Relaxed crystal structures

Sr3ZnS4 (R3m), relaxed in r2SCAN+rVV10:
{"group": "R3m", "cell": {"a": 4.179, "c": 40.893}, "sites": [["S", "3a", 0, 0, 0], ["Zn", "3a", 0, 0, 0.053], ["S", "3a", 0, 0, 0.7438], ["Sr", "3a", 0, 0, 0.4564], ["S", "3a", 0, 0, 0.1636], ["Sr", "3a", 0, 0, 0.876], ["S", "3a", 0, 0, 0.5832], ["Sr", "3a", 0, 0, 0.2957]]}

K2La2ZnS5 (P3m1), relaxed in r2SCAN+rVV10:
{"group": "P3m1", "cell": {"a": 4.175, "c": 17.791}, "sites": [["S", "1a", 0, 0, 0], ["Zn", "1a", 0, 0, 0.1301], ["S", "1c", "2/3", "1/3", 0.1703], ["K", "1b", "1/3", "2/3", 0.2902], ["S", "1a", 0, 0, 0.4089], ["La", "1c", "2/3", "1/3", 0.498], ["S", "1b", "1/3", "2/3", 0.5872], ["K", "1a", 0, 0, 0.7058], ["S", "1c", "2/3", "1/3", 0.8246], ["La", "1b", "1/3", "2/3", 0.9138]]}

Rb2La2ZnS5 (P3m1), relaxed in r2SCAN+rVV10:
{"group": "P3m1", "cell": {"a": 4.194, "c": 18.47}, "sites": [["S", "1a", 0, 0, 0], ["Zn", "1a", 0, 0, 0.1253], ["S", "1c", "2/3", "1/3", 0.1636], ["Rb", "1b", "1/3", "2/3", 0.2886], ["S", "1a", 0, 0, 0.413], ["La", "1c", "2/3", "1/3", 0.4982], ["S", "1b", "1/3", "2/3", 0.5836], ["Rb", "1a", 0, 0, 0.7077], ["S", "1c", "2/3", "1/3", 0.8322], ["La", "1b", "1/3", "2/3", 0.9176]]}

K2ZnAc2S5 (P3m1), relaxed in r2SCAN+rVV10:
{"group": "P3m1", "cell": {"a": 4.293, "c": 17.868}, "sites": [["S", "1a", 0, 0, 0], ["Zn", "1a", 0, 0, 0.1291], ["S", "1c", "2/3", "1/3", 0.1679], ["K", "1b", "1/3", "2/3", 0.2847], ["S", "1a", 0, 0, 0.4013], ["Ac", "1c", "2/3", "1/3", 0.4934], ["S", "1b", "1/3", "2/3", 0.586], ["K", "1a", 0, 0, 0.7019], ["S", "1c", "2/3", "1/3", 0.8187], ["Ac", "1b", "1/3", "2/3", 0.911]]}

Na2ZnAc2S5 (P3m1), relaxed in r2SCAN+rVV10:
{"group": "P3m1", "cell": {"a": 4.236, "c": 16.511}, "sites": [["S", "1a", 0, 0, 0], ["Zn", "1a", 0, 0, 0.1401], ["S", "1c", "2/3", "1/3", 0.1825], ["Na", "1b", "1/3", "2/3", 0.2889], ["S", "1a", 0, 0, 0.3911], ["Ac", "1c", "2/3", "1/3", 0.4927], ["S", "1b", "1/3", "2/3", 0.5942], ["Na", "1a", 0, 0, 0.6971], ["S", "1c", "2/3", "1/3", 0.7999], ["Ac", "1b", "1/3", "2/3", 0.9016]]}

Na2ZnAc2S5 (P63mc), relaxed in r2SCAN+rVV10:
{"group": "P6_3mc", "cell": {"a": 4.245, "c": 32.873}, "sites": [["S", "2a", 0, 0, 0], ["Zn", "2a", 0, 0, 0.0701], ["S", "2b", "1/3", "2/3", 0.5908], ["Na", "2b", "1/3", "2/3", 0.1444], ["S", "2a", 0, 0, 0.1954], ["Ac", "2b", "1/3", "2/3", 0.7463], ["S", "2b", "1/3", "2/3", 0.2971], ["Na", "2a", 0, 0, 0.3489], ["S", "2b", "1/3", "2/3", 0.9003], ["Ac", "2b", "1/3", "2/3", 0.4513]]}

Na3LaZnS4 (R3m), relaxed in r2SCAN+rVV10:
{"group": "R3m", "cell": {"a": 4.207, "c": 39.302}, "sites": [["S", "3a", 0, 0, 0], ["Na", "3a", 0, 0, 0.6803], ["Zn", "3a", 0, 0, 0.0593], ["S", "3a", 0, 0, 0.7479], ["Na", "3a", 0, 0, 0.4591], ["S", "3a", 0, 0, 0.1685], ["La", "3a", 0, 0, 0.8753], ["S", "3a", 0, 0, 0.5816], ["Na", "3a", 0, 0, 0.2922]]}

Na3YZnS4 (R3m), relaxed in r2SCAN+rVV10:
{"group": "R3m", "cell": {"a": 4.078, "c": 39.43}, "sites": [["S", "3a", 0, 0, 0], ["Na", "3a", 0, 0, 0.6826], ["Zn", "3a", 0, 0, 0.06], ["S", "3a", 0, 0, 0.7494], ["Na", "3a", 0, 0, 0.462], ["S", "3a", 0, 0, 0.1718], ["Y", "3a", 0, 0, 0.8761], ["S", "3a", 0, 0, 0.5794], ["Na", "3a", 0, 0, 0.2916]]}

Na3BiZnS4 (R3m), relaxed in r2SCAN+rVV10:
{"group": "R3m", "cell": {"a": 4.118, "c": 39.681}, "sites": [["S", "3a", 0, 0, 0], ["Na", "3a", 0, 0, 0.6818], ["Zn", "3a", 0, 0, 0.0594], ["S", "3a", 0, 0, 0.7483], ["Na", "3a", 0, 0, 0.4603], ["S", "3a", 0, 0, 0.1687], ["Bi", "3a", 0, 0, 0.8755], ["S", "3a", 0, 0, 0.5814], ["Na", "3a", 0, 0, 0.2922]]}

Na3BiZnS4 (R3m), relaxed in r2SCAN:
{"group": "R3m", "cell": {"a": 4.136, "c": 40.044}, "sites": [["S", "3a", 0, 0, 0], ["Na", "3a", 0, 0, 0.6815], ["Zn", "3a", 0, 0, 0.0589], ["S", "3a", 0, 0, 0.7476], ["Na", "3a", 0, 0, 0.4601], ["S", "3a", 0, 0, 0.1689], ["Bi", "3a", 0, 0, 0.8752], ["S", "3a", 0, 0, 0.5808], ["Na", "3a", 0, 0, 0.292]]}
